Relaxed structures from a DFT study of these cases:
- a 2-atom Mo cluster on α-cristobalite SiO2(101) with 4.9 NH2 per nm²
- a single Mo adatom on α-cristobalite SiO2(101) with 4.9 NH2 per nm²
- a 3-atom Mo cluster on α-cristobalite SiO2(101) with 4.9 NH2 per nm²
- a 4-atom Mo cluster on α-cristobalite SiO2(101) with 4.9 NH2 per nm²
- a 5-atom Mo cluster on α-cristobalite SiO2(101) with 4.9 NH2 per nm²
- a 6-atom Mo cluster on α-cristobalite SiO2(101) with 4.9 NH2 per nm²

They can include metastable forms and reference structures, such as a clean host or a free molecule. Learned potentials proposed many of the starting structures, and made any amorphous part.

A slab (H24Mo3N8O56Si32, net moment 2 μB), relaxed in r2SCAN+rVV10 with the first 40 atoms held:
123
Lattice="12.8567 0 0 -2.0524 12.6918 0 0 0 27.6" pbc="T T F"
H 7.08 2.814 2
H 3.353 5.987 2
H -0.375 9.16 2
H 8.755 12.333 2
H 1.73 0.184 2.474
H 10.859 3.357 2.474
H 7.132 6.53 2.474
H 3.405 9.703 2.474
O 5.86 1.102 3.332
O 2.133 4.275 3.332
O 11.262 7.448 3.332
O 7.535 10.621 3.332
Si 6.589 2.542 3.355
Si 2.862 5.715 3.355
Si -0.866 8.888 3.355
Si 8.264 12.061 3.355
Si 2.254 0.294 3.843
O 9.267 0.518 3.774
Si 11.383 3.467 3.843
O 5.539 3.691 3.774
Si 7.656 6.64 3.843
O 1.812 6.864 3.774
Si 3.929 9.813 3.843
O 10.941 10.037 3.774
O 0 2.816 3.898
O 9.129 5.989 3.898
O 5.402 9.162 3.898
O 1.675 12.335 3.898
Si 5.232 0.017 4.345
O 2.383 1.84 4.29
Si 1.505 3.19 4.345
O 11.512 5.013 4.29
Si 10.634 6.363 4.345
O 7.785 8.186 4.29
Si 6.907 9.536 4.345
O 4.058 11.359 4.29
O 7.806 2.578 4.414
O 4.078 5.75 4.414
O 0.351 8.923 4.414
O 9.48 12.096 4.414
Si 9.105 1.721 4.849
Si 5.374 4.89 4.848
Si 1.644 8.066 4.843
Si 10.783 11.24 4.847
O 10.408 2.676 4.864
O 6.677 5.849 4.867
O 2.956 9.013 4.868
O -0.773 12.196 4.863
O 5.272 0.683 5.806
O 1.564 3.834 5.82
O 10.694 6.984 5.832
O 6.883 10.125 5.864
O 8.928 1.143 6.348
O 5.173 4.296 6.338
O 1.385 7.492 6.328
O 10.62 10.657 6.341
Si 4.739 0.404 7.295
O 0.247 2.145 7.321
Si 1.009 3.566 7.307
O 9.332 5.316 7.327
Si 10.14 6.712 7.317
O 2.029 11.622 7.332
Si 6.433 9.894 7.402
O 5.655 8.48 7.513
O 3.651 1.523 7.694
O -0.027 4.74 7.689
O 3.519 6.931 7.731
O 9.129 7.901 7.718
Si 9.575 1.32 7.823
Si 5.791 4.407 7.826
Si 2.047 7.603 7.792
Si -1.581 10.838 7.812
O 11.033 0.644 7.894
O 7.278 3.79 7.875
O -0.101 10.198 7.876
O 5.414 11.063 7.884
O 9.71 2.876 8.248
O -1.481 12.386 8.25
O 5.996 0.518 8.302
O 5.894 5.96 8.296
Si 4.971 7.285 8.347
O 2.229 9.135 8.281
Si 12.541 1.044 8.366
O 2.229 3.595 8.366
Si 8.778 4.193 8.353
O 11.341 6.73 8.397
O 7.726 9.94 8.375
Si 1.411 10.538 8.364
Si 3.495 2.688 8.821
Si -0.207 5.877 8.833
Si 9.033 9.086 8.819
O 10.326 10.042 8.844
Si 5.208 12.358 8.831
O 8.578 0.593 8.872
O 4.836 3.604 8.854
O 1.119 6.815 8.856
N -0.149 1.665 9.941
N 1.621 11.158 9.935
N 8.878 4.769 9.963
N 4.84 7.72 10.022
H -0.367 2.644 10.098
H 1.409 12.136 10.106
H 4.257 8.525 10.237
H 8.161 5.413 10.279
N 3.254 1.992 10.352
N -0.45 5.203 10.371
H 9.394 7.367 10.38
N 8.95 8.284 10.362
N 4.908 11.918 10.49
H 2.285 1.815 10.598
H 4.554 6.968 10.646
H 4.063 11.355 10.6
H 12.359 1.103 10.707
H 8.992 4.057 10.673
H 11.462 5.185 10.728
H 1.343 10.6 10.73
Mo 6.769 8.46 11.001
H 6.812 0.052 11.072
H 3.762 2.359 11.142
H 0.22 5.363 11.107
H 9.291 8.844 11.145
Mo 6.643 10.752 11.449
Mo 6.366 9.19 12.98

A slab (H24Mo3N8O56Si32), relaxed in r2SCAN+rVV10 with the first 40 atoms held:
123
Lattice="12.8567 0 0 -2.0524 12.6918 0 0 0 27.6" pbc="T T F"
H 7.08 2.814 2
H 3.353 5.987 2
H -0.375 9.16 2
H 8.755 12.333 2
H 1.73 0.184 2.474
H 10.859 3.357 2.474
H 7.132 6.53 2.474
H 3.405 9.703 2.474
O 5.86 1.102 3.332
O 2.133 4.275 3.332
O 11.262 7.448 3.332
O 7.535 10.621 3.332
Si 6.589 2.542 3.355
Si 2.862 5.715 3.355
Si -0.866 8.888 3.355
Si 8.264 12.061 3.355
Si 2.254 0.294 3.843
O 9.267 0.518 3.774
Si 11.383 3.467 3.843
O 5.539 3.691 3.774
Si 7.656 6.64 3.843
O 1.812 6.864 3.774
Si 3.929 9.813 3.843
O 10.941 10.037 3.774
O 0 2.816 3.898
O 9.129 5.989 3.898
O 5.402 9.162 3.898
O 1.675 12.335 3.898
Si 5.232 0.017 4.345
O 2.383 1.84 4.29
Si 1.505 3.19 4.345
O 11.512 5.013 4.29
Si 10.634 6.363 4.345
O 7.785 8.186 4.29
Si 6.907 9.536 4.345
O 4.058 11.359 4.29
O 7.806 2.578 4.414
O 4.078 5.75 4.414
O 0.351 8.923 4.414
O 9.48 12.096 4.414
Si 9.106 1.721 4.845
Si 5.376 4.894 4.837
Si 10.777 11.238 4.849
O 10.411 2.67 4.864
O 6.676 5.851 4.866
Si 1.648 8.063 4.857
O 2.952 9.021 4.865
O -0.773 12.191 4.867
O 5.208 0.669 5.827
O 1.576 3.821 5.828
O 10.688 7.023 5.812
O 6.918 10.151 5.844
O 8.937 1.114 6.334
O 5.175 4.277 6.313
O 10.566 10.666 6.343
O 1.472 7.487 6.361
Si 4.738 0.313 7.322
Si 1.078 3.535 7.331
O 9.487 5.249 7.291
Si 10.176 6.699 7.31
O 2.025 11.538 7.331
O 0.42 2.065 7.379
O 5.67 8.439 7.394
Si 6.442 9.854 7.356
O 7.403 3.776 7.689
Si 5.934 4.401 7.734
O 0.005 4.655 7.747
O 11.11 0.628 7.807
Si 9.647 1.302 7.777
O 9.119 7.837 7.751
O -0.141 10.122 7.78
Si -1.63 10.754 7.814
O 5.412 11.01 7.844
O 3.653 1.374 7.897
O 3.586 6.944 7.882
Si 2.099 7.569 7.853
O 9.762 2.83 8.233
O 5.986 5.937 8.217
O 6.028 0.436 8.288
O 2.358 3.625 8.341
O 11.431 6.763 8.326
Si 1.338 10.469 8.341
O -1.487 12.283 8.336
Si 12.594 0.989 8.38
Si 8.857 4.185 8.365
Si 5.1 7.279 8.37
O 2.21 9.107 8.369
O 7.686 9.909 8.374
O 8.695 0.475 8.831
Si 3.59 2.706 8.81
O 5.011 3.509 8.756
Si -0.195 5.846 8.84
O 10.308 9.925 8.848
Si 5.26 12.303 8.791
O 1.159 6.746 8.882
Si 8.959 9.022 8.853
N 8.83 4.757 9.937
N 1.355 11.138 9.922
N -0.184 1.624 9.951
H 8.43 5.695 9.965
N 5.261 7.755 10.002
H -0.386 2.612 10.075
H 0.639 11.838 10.079
N -0.509 5.174 10.367
H 4.65 8.48 10.352
N 8.64 8.521 10.436
N 3.581 2.304 10.497
N 5.003 12.01 10.479
H 11.372 4.971 10.572
H 7.704 8.187 10.627
H 12.249 1.11 10.71
H 3.221 1.392 10.748
Mo 6.084 2.571 10.745
H 5.312 6.995 10.671
H 1.309 10.468 10.678
H 4.031 11.941 10.763
H 5.538 11.264 10.914
H 9.33 8.01 10.965
Mo 8.116 1.398 11.131
H 3.133 2.988 11.1
H -0.029 5.519 11.182
Mo 7.859 3.588 11.454
H 9.475 2.416 11.783

A slab (H24Mo3N8O56Si32, net moment 2 μB), relaxed in PBEsol with the first 40 atoms held:
123
Lattice="12.8567 0 0 -2.0524 12.6918 0 0 0 27.6" pbc="T T F"
H 7.08 2.814 2
H 3.353 5.987 2
H -0.375 9.16 2
H 8.755 12.333 2
H 1.73 0.184 2.474
H 10.859 3.357 2.474
H 7.132 6.53 2.474
H 3.405 9.703 2.474
O 5.86 1.102 3.332
O 2.133 4.275 3.332
O 11.262 7.448 3.332
O 7.535 10.621 3.332
Si 6.589 2.542 3.355
Si 2.862 5.715 3.355
Si -0.866 8.888 3.355
Si 8.264 12.061 3.355
Si 2.254 0.294 3.843
O 9.267 0.518 3.774
Si 11.383 3.467 3.843
O 5.539 3.691 3.774
Si 7.656 6.64 3.843
O 1.812 6.864 3.774
Si 3.929 9.813 3.843
O 10.941 10.037 3.774
O 0 2.816 3.898
O 9.129 5.989 3.898
O 5.402 9.162 3.898
O 1.675 12.335 3.898
Si 5.232 0.017 4.345
O 2.383 1.84 4.29
Si 1.505 3.19 4.345
O 11.512 5.013 4.29
Si 10.634 6.363 4.345
O 7.785 8.186 4.29
Si 6.907 9.536 4.345
O 4.058 11.359 4.29
O 7.806 2.578 4.414
O 4.078 5.75 4.414
O 0.351 8.923 4.414
O 9.48 12.096 4.414
Si 5.38 4.892 4.849
Si 9.106 1.718 4.868
O 10.416 2.674 4.881
O 6.687 5.847 4.881
Si 1.652 8.067 4.856
O 2.959 9.023 4.881
Si 10.78 11.238 4.864
O -0.767 12.193 4.881
O 5.235 0.629 5.849
O 6.958 10.152 5.849
O 1.54 3.802 5.851
O 10.69 6.967 5.852
O 5.169 4.28 6.333
O 8.897 1.176 6.384
O 1.441 7.488 6.353
O 10.568 10.682 6.372
Si 4.68 0.375 7.347
O 0.175 2.108 7.345
Si 0.931 3.539 7.326
O 9.289 5.277 7.315
Si 10.066 6.705 7.322
O 5.486 8.516 7.287
Si 6.334 9.902 7.325
O 1.814 11.664 7.398
O -0.099 4.727 7.704
O 9.023 7.893 7.662
O 5.343 11.126 7.693
O 3.655 1.573 7.756
Si 5.78 4.523 7.815
Si 9.475 1.306 7.901
Si 1.993 7.64 7.87
Si -1.736 10.814 7.896
O 10.948 0.643 7.99
O 7.22 3.812 7.953
O 3.459 6.96 8.01
O -0.26 10.147 8.002
O 5.94 6.101 8.13
Si 4.982 7.392 8.346
O 2.145 9.188 8.34
O 5.886 0.418 8.419
Si 12.46 1.05 8.446
O 9.603 2.857 8.39
Si 8.722 4.218 8.41
Si 1.258 10.548 8.442
O -1.595 12.355 8.395
O 2.106 3.58 8.453
O 11.217 6.7 8.472
O 7.482 9.808 8.472
Si 3.447 2.765 8.83
O 4.725 3.794 8.83
O 8.5 0.517 8.925
Si -0.297 5.866 8.853
O 0.978 6.874 8.864
Si 8.848 8.991 8.861
O 10.109 10.023 8.887
Si 5.142 12.242 8.87
N -0.207 1.741 9.997
N 8.807 4.907 10.021
H 8.997 5.927 10.041
N 5.09 8.006 9.987
N 1.459 11.142 10.039
H 12.354 2.718 10.122
H 5.768 8.776 10.096
H 1.005 12.035 10.243
H 4.177 8.4 10.261
N -0.493 5.139 10.397
N 8.776 8.222 10.374
N 4.896 11.524 10.393
N 3.369 2.339 10.5
H 9.563 4.453 10.552
H 3.911 11.367 10.63
H 7.946 7.71 10.739
H 12.352 1.187 10.799
H 1.25 10.485 10.792
H 4.034 1.644 10.854
H 2.43 2.193 10.883
H 0.393 4.973 10.886
H 11.746 5.645 11.036
Mo 4.916 4.317 11.158
H 9.287 8.636 11.153
H 5.397 11.918 11.188
Mo 7.001 4.902 11.582
Mo 5.406 6.427 11.665

A slab (H24Mo3N8O56Si32, net moment 2 μB), relaxed in rev-vdW-DF2 with the first 40 atoms held:
123
Lattice="12.8567 0 0 -2.0524 12.6918 0 0 0 27.6" pbc="T T F"
H 7.08 2.814 2
H 3.353 5.987 2
H -0.375 9.16 2
H 8.755 12.333 2
H 1.73 0.184 2.474
H 10.859 3.357 2.474
H 7.132 6.53 2.474
H 3.405 9.703 2.474
O 5.86 1.102 3.332
O 2.133 4.275 3.332
O 11.262 7.448 3.332
O 7.535 10.621 3.332
Si 6.589 2.542 3.355
Si 2.862 5.715 3.355
Si -0.866 8.888 3.355
Si 8.264 12.061 3.355
Si 2.254 0.294 3.843
O 9.267 0.518 3.774
Si 11.383 3.467 3.843
O 5.539 3.691 3.774
Si 7.656 6.64 3.843
O 1.812 6.864 3.774
Si 3.929 9.813 3.843
O 10.941 10.037 3.774
O 0 2.816 3.898
O 9.129 5.989 3.898
O 5.402 9.162 3.898
O 1.675 12.335 3.898
Si 5.232 0.017 4.345
O 2.383 1.84 4.29
Si 1.505 3.19 4.345
O 11.512 5.013 4.29
Si 10.634 6.363 4.345
O 7.785 8.186 4.29
Si 6.907 9.536 4.345
O 4.058 11.359 4.29
O 7.806 2.578 4.414
O 4.078 5.75 4.414
O 0.351 8.923 4.414
O 9.48 12.096 4.414
Si 9.104 1.715 4.872
O 10.417 2.674 4.892
Si 5.379 4.889 4.856
O 6.688 5.847 4.891
Si 1.651 8.064 4.862
O 2.961 9.021 4.892
Si 10.778 11.235 4.868
O -0.765 12.192 4.892
O 5.25 0.64 5.849
O 6.954 10.166 5.848
O 1.537 3.815 5.851
O 10.683 6.983 5.851
O 5.165 4.265 6.339
O 8.885 1.145 6.378
O 1.432 7.467 6.355
O 10.551 10.654 6.366
Si 4.681 0.367 7.342
O 0.182 2.098 7.336
Si 0.926 3.542 7.327
O 9.305 5.266 7.312
Si 10.062 6.71 7.323
O 5.527 8.487 7.288
Si 6.337 9.902 7.327
O 1.837 11.638 7.371
O 3.63 1.552 7.737
O -0.118 4.717 7.723
O 8.999 7.882 7.684
O 5.312 11.102 7.706
Si 5.79 4.482 7.822
Si 9.493 1.268 7.887
O 7.239 3.773 7.95
Si 2.01 7.61 7.867
O -0.238 10.1 7.946
Si -1.713 10.782 7.877
O 10.966 0.59 7.952
O 3.479 6.921 7.981
O 5.958 6.061 8.161
Si 5 7.363 8.339
O 2.179 9.163 8.332
O 5.88 0.422 8.431
Si 12.476 1.013 8.42
O 9.642 2.826 8.363
Si 8.748 4.184 8.397
Si 1.273 10.518 8.412
O -1.55 12.332 8.363
O 2.108 3.585 8.452
O 11.222 6.723 8.469
O 7.496 9.843 8.472
Si 3.438 2.741 8.825
O 4.742 3.742 8.841
O 8.513 0.491 8.92
Si -0.304 5.872 8.867
O 0.997 6.853 8.876
Si 8.849 9.004 8.872
O 10.136 10.01 8.89
Si 5.136 12.235 8.879
N -0.216 1.682 9.989
N 8.836 4.853 10.02
H 9.02 5.869 10.048
N 5.07 7.975 9.988
N 1.424 11.117 10.017
H 12.302 2.638 10.137
H 5.735 8.751 10.12
H 0.922 11.982 10.224
H 4.15 8.351 10.259
N -0.531 5.159 10.417
N 8.777 8.258 10.399
N 4.912 11.528 10.415
N 3.348 2.272 10.487
H 9.599 4.402 10.543
H 3.941 11.359 10.683
H 12.369 1.099 10.78
H 3.986 1.542 10.817
H 7.961 7.733 10.758
H 1.254 10.447 10.768
H 2.406 2.137 10.867
H 0.34 4.942 10.912
H 11.73 5.691 11.055
Mo 4.922 4.237 11.234
H 9.275 8.686 11.178
H 5.433 11.921 11.197
Mo 7.018 4.839 11.65
Mo 5.409 6.366 11.712

A slab (H24Mo3N8O56Si32, net moment 2 μB), relaxed in PBEsol with the first 40 atoms held:
123
Lattice="12.8567 0 0 -2.0524 12.6918 0 0 0 27.6" pbc="T T F"
H 7.08 2.814 2
H 3.353 5.987 2
H -0.375 9.16 2
H 8.755 12.333 2
H 1.73 0.184 2.474
H 10.859 3.357 2.474
H 7.132 6.53 2.474
H 3.405 9.703 2.474
O 5.86 1.102 3.332
O 2.133 4.275 3.332
O 11.262 7.448 3.332
O 7.535 10.621 3.332
Si 6.589 2.542 3.355
Si 2.862 5.715 3.355
Si -0.866 8.888 3.355
Si 8.264 12.061 3.355
Si 2.254 0.294 3.843
O 9.267 0.518 3.774
Si 11.383 3.467 3.843
O 5.539 3.691 3.774
Si 7.656 6.64 3.843
O 1.812 6.864 3.774
Si 3.929 9.813 3.843
O 10.941 10.037 3.774
O 0 2.816 3.898
O 9.129 5.989 3.898
O 5.402 9.162 3.898
O 1.675 12.335 3.898
Si 5.232 0.017 4.345
O 2.383 1.84 4.29
Si 1.505 3.19 4.345
O 11.512 5.013 4.29
Si 10.634 6.363 4.345
O 7.785 8.186 4.29
Si 6.907 9.536 4.345
O 4.058 11.359 4.29
O 7.806 2.578 4.414
O 4.078 5.75 4.414
O 0.351 8.923 4.414
O 9.48 12.096 4.414
Si 9.11 1.717 4.867
O 10.414 2.678 4.881
Si 5.379 4.893 4.856
O 6.688 5.845 4.881
Si 1.655 8.061 4.868
O 2.956 9.027 4.883
Si 10.775 11.241 4.853
O -0.765 12.187 4.885
O 1.548 3.84 5.823
O 10.66 6.981 5.847
O 6.98 10.179 5.83
O 5.191 0.611 5.866
O 10.503 10.681 6.348
O 8.94 1.139 6.373
O 5.159 4.317 6.355
O 1.501 7.478 6.381
Si 0.993 3.573 7.315
Si 10.119 6.695 7.345
O 5.662 8.435 7.265
Si 6.387 9.884 7.305
Si 4.724 0.382 7.406
O 0.304 2.109 7.362
O 9.38 5.258 7.385
O 1.857 11.67 7.511
O -0.09 4.719 7.684
O 5.323 11.04 7.682
Si 5.819 4.498 7.83
O 9.061 7.85 7.765
O -0.259 10.099 7.81
Si -1.724 10.801 7.833
Si 9.552 1.268 7.878
O 3.709 1.567 7.879
O 7.268 3.788 7.872
Si 2.057 7.618 7.905
O 11.048 0.652 7.961
O 3.554 7.028 8.082
O 5.995 6.053 8.252
O -1.515 12.327 8.35
O 6.024 0.42 8.373
Si 12.561 1.04 8.433
O 9.646 2.811 8.37
O 2.232 3.697 8.354
Si 8.758 4.167 8.421
O 11.338 6.773 8.412
Si 5.102 7.409 8.398
O 2.122 9.174 8.377
O 7.577 9.933 8.414
Si 1.195 10.501 8.406
Si -0.245 5.852 8.848
Si 8.867 9.044 8.845
Si 5.231 12.185 8.85
O 8.612 0.421 8.892
Si 3.516 2.844 8.862
O 4.826 3.791 8.904
O 1.087 6.787 8.911
O 10.174 10.017 8.879
N 5.294 8.133 9.945
N -0.059 1.687 9.995
N 8.845 4.777 10.023
H -0.251 2.688 10.139
N 1.087 10.974 10.082
H 8.274 5.612 10.187
H 5.308 10.247 10.238
H 6.253 8.048 10.315
N 5.119 11.268 10.332
H 0.507 11.8 10.279
N -0.52 5.109 10.363
N 8.531 8.349 10.383
N 3.251 2.393 10.531
H 11.344 4.973 10.587
H 2.388 1.841 10.661
H 8.598 4.085 10.74
H 9.207 7.642 10.684
H 4.619 7.888 10.671
H 0.785 10.23 10.726
H 12.483 1.151 10.803
Mo 3.028 11.666 10.976
H 3.144 3.221 11.135
H 5.584 11.686 11.148
H -0.017 5.462 11.176
H 8.398 9.007 11.154
Mo 5.029 1.253 11.374
Mo 2.696 12.513 12.97

A slab (H24Mo3N8O56Si32, net moment 2 μB), relaxed in rev-vdW-DF2 with the first 40 atoms held:
123
Lattice="12.8567 0 0 -2.0524 12.6918 0 0 0 27.6" pbc="T T F"
H 7.08 2.814 2
H 3.353 5.987 2
H -0.375 9.16 2
H 8.755 12.333 2
H 1.73 0.184 2.474
H 10.859 3.357 2.474
H 7.132 6.53 2.474
H 3.405 9.703 2.474
O 5.86 1.102 3.332
O 2.133 4.275 3.332
O 11.262 7.448 3.332
O 7.535 10.621 3.332
Si 6.589 2.542 3.355
Si 2.862 5.715 3.355
Si -0.866 8.888 3.355
Si 8.264 12.061 3.355
Si 2.254 0.294 3.843
O 9.267 0.518 3.774
Si 11.383 3.467 3.843
O 5.539 3.691 3.774
Si 7.656 6.64 3.843
O 1.812 6.864 3.774
Si 3.929 9.813 3.843
O 10.941 10.037 3.774
O 0 2.816 3.898
O 9.129 5.989 3.898
O 5.402 9.162 3.898
O 1.675 12.335 3.898
Si 5.232 0.017 4.345
O 2.383 1.84 4.29
Si 1.505 3.19 4.345
O 11.512 5.013 4.29
Si 10.634 6.363 4.345
O 7.785 8.186 4.29
Si 6.907 9.536 4.345
O 4.058 11.359 4.29
O 7.806 2.578 4.414
O 4.078 5.75 4.414
O 0.351 8.923 4.414
O 9.48 12.096 4.414
Si 9.108 1.715 4.87
O 10.416 2.678 4.891
Si 5.377 4.889 4.863
O 6.689 5.845 4.891
Si 1.652 8.058 4.873
O 2.958 9.026 4.893
Si 10.774 11.237 4.857
O -0.764 12.186 4.895
O 1.544 3.855 5.821
O 10.667 6.996 5.845
O 6.989 10.181 5.833
O 5.204 0.623 5.87
O 10.494 10.653 6.345
O 8.931 1.118 6.371
O 5.158 4.289 6.356
O 1.483 7.457 6.379
Si 0.999 3.574 7.316
Si 10.125 6.696 7.345
O 5.692 8.411 7.272
Si 6.405 9.869 7.31
Si 4.731 0.372 7.409
O 0.33 2.095 7.357
O 9.397 5.248 7.364
O 1.884 11.643 7.486
O -0.099 4.702 7.71
O 5.324 11.018 7.689
O 7.297 3.739 7.847
Si 5.846 4.458 7.825
O 9.054 7.84 7.779
O -0.231 10.054 7.763
Si -1.697 10.763 7.818
O 11.075 0.609 7.914
Si 9.582 1.248 7.862
O 3.699 1.536 7.91
Si 2.077 7.587 7.892
O 3.574 6.974 8.018
O 6.033 6.018 8.237
O 9.696 2.795 8.348
O 2.251 3.704 8.345
O -1.471 12.297 8.32
O 6.018 0.399 8.407
Si 12.586 1.002 8.407
Si 8.787 4.144 8.4
O 11.344 6.775 8.419
Si 5.115 7.362 8.383
O 2.167 9.148 8.361
O 7.592 9.936 8.428
Si 1.219 10.466 8.375
Si 5.252 12.178 8.839
O 8.634 0.414 8.887
Si 3.52 2.836 8.874
O 4.856 3.753 8.909
Si -0.241 5.853 8.868
O 1.109 6.772 8.916
Si 8.88 9.038 8.866
O 10.208 9.991 8.884
N 5.237 8.061 9.95
N -0.066 1.624 9.987
N 8.858 4.757 10.004
N 1.074 10.959 10.05
H -0.288 2.61 10.16
H 8.327 5.617 10.168
H 0.449 11.759 10.21
H 5.306 10.298 10.283
N -0.498 5.136 10.399
H 6.156 7.953 10.392
N 8.547 8.362 10.414
N 5.115 11.314 10.357
N 3.228 2.418 10.553
H 4.501 7.848 10.624
H 2.372 1.859 10.68
H 8.601 4.08 10.729
H 11.379 4.983 10.654
H 0.77 10.21 10.688
H 12.5 1.057 10.783
H 9.264 7.729 10.775
H 3.091 3.267 11.123
Mo 2.99 11.691 11.056
H 5.626 11.73 11.144
H 0.035 5.476 11.197
H 8.317 9.03 11.151
Mo 4.99 1.288 11.508
Mo 2.612 12.469 13.062

A slab (H24Mo4N8O56Si32), relaxed in r2SCAN+rVV10 with the first 40 atoms held:
124
Lattice="12.8567 0 0 -2.0524 12.6918 0 0 0 27.6" pbc="T T F"
H 7.08 2.814 2
H 3.353 5.987 2
H -0.375 9.16 2
H 8.755 12.333 2
H 1.73 0.184 2.474
H 10.859 3.357 2.474
H 7.132 6.53 2.474
H 3.405 9.703 2.474
O 5.86 1.102 3.332
O 2.133 4.275 3.332
O 11.262 7.448 3.332
O 7.535 10.621 3.332
Si 6.589 2.542 3.355
Si 2.862 5.715 3.355
Si -0.866 8.888 3.355
Si 8.264 12.061 3.355
Si 2.254 0.294 3.843
O 9.267 0.518 3.774
Si 11.383 3.467 3.843
O 5.539 3.691 3.774
Si 7.656 6.64 3.843
O 1.812 6.864 3.774
Si 3.929 9.813 3.843
O 10.941 10.037 3.774
O 0 2.816 3.898
O 9.129 5.989 3.898
O 5.402 9.162 3.898
O 1.675 12.335 3.898
Si 5.232 0.017 4.345
O 2.383 1.84 4.29
Si 1.505 3.19 4.345
O 11.512 5.013 4.29
Si 10.634 6.363 4.345
O 7.785 8.186 4.29
Si 6.907 9.536 4.345
O 4.058 11.359 4.29
O 7.806 2.578 4.414
O 4.078 5.75 4.414
O 0.351 8.923 4.414
O 9.48 12.096 4.414
Si 9.103 1.721 4.848
Si 5.381 4.899 4.839
Si 1.646 8.059 4.841
Si 10.778 11.233 4.85
O 10.412 2.668 4.867
O 6.681 5.853 4.862
O 2.947 9.02 4.864
O -0.776 12.194 4.866
O 1.563 3.81 5.831
O 10.694 7.019 5.816
O 6.951 10.197 5.818
O 5.194 0.598 5.866
O 8.871 1.171 6.348
O 5.215 4.325 6.334
O 1.44 7.402 6.299
O 10.603 10.617 6.331
Si 0.998 3.665 7.33
O 9.383 5.367 7.338
Si 10.13 6.798 7.308
O 5.52 8.598 7.293
Si 6.366 9.973 7.301
Si 4.713 0.47 7.404
O 0.237 2.246 7.459
O -0.011 4.879 7.631
O 1.883 11.766 7.635
O 9.088 7.978 7.657
O 5.386 11.19 7.699
O 10.978 0.69 7.838
Si 9.504 1.347 7.826
O 3.731 1.692 7.804
Si 5.854 4.583 7.797
Si 2.077 7.611 7.766
Si -1.683 10.826 7.831
O 7.3 3.89 7.924
O 3.547 6.951 7.864
O 2.231 9.198 8.034
O -0.209 10.173 7.972
O -1.558 12.404 8.145
O 6.001 6.149 8.168
Si 12.474 1.045 8.333
O 9.653 2.891 8.276
Si 5.035 7.442 8.31
O 5.977 0.559 8.407
O 2.219 3.749 8.393
Si 8.813 4.275 8.384
O 11.333 6.851 8.386
O 7.559 9.944 8.387
Si 1.313 10.478 8.403
Si 3.547 2.934 8.822
O 4.834 3.906 8.844
Si -0.225 5.981 8.817
Si 8.882 9.104 8.812
Si 5.185 12.329 8.834
O 8.566 0.568 8.886
O 1.099 6.933 8.863
O 10.174 10.083 8.857
N 8.996 4.912 9.949
N 5.159 8.054 9.898
N 12.49 1.551 9.998
H 12.233 2.53 10.144
H 8.818 5.9 10.1
H 4.761 8.971 10.066
N 1.428 10.617 10.143
N -0.497 5.261 10.316
N 8.658 8.389 10.338
N 4.81 11.61 10.336
H 2.35 10.957 10.434
N 3.338 2.44 10.463
H 11.918 0.985 10.626
H 11.412 5.156 10.647
H 7.699 8.288 10.644
H 1.349 9.682 10.557
H 8.696 4.372 10.747
H 4.931 7.44 10.668
H 4.005 1.744 10.801
H 5.569 11.172 10.843
H 0.197 5.137 11.035
H 4.259 12.157 10.99
H 3.374 3.218 11.117
H 9.257 8.674 11.098
Mo 1.532 1.219 11.216
Mo 0.215 11.853 11.583
Mo 3.16 0.003 13.458
Mo 1.396 1.26 13.459
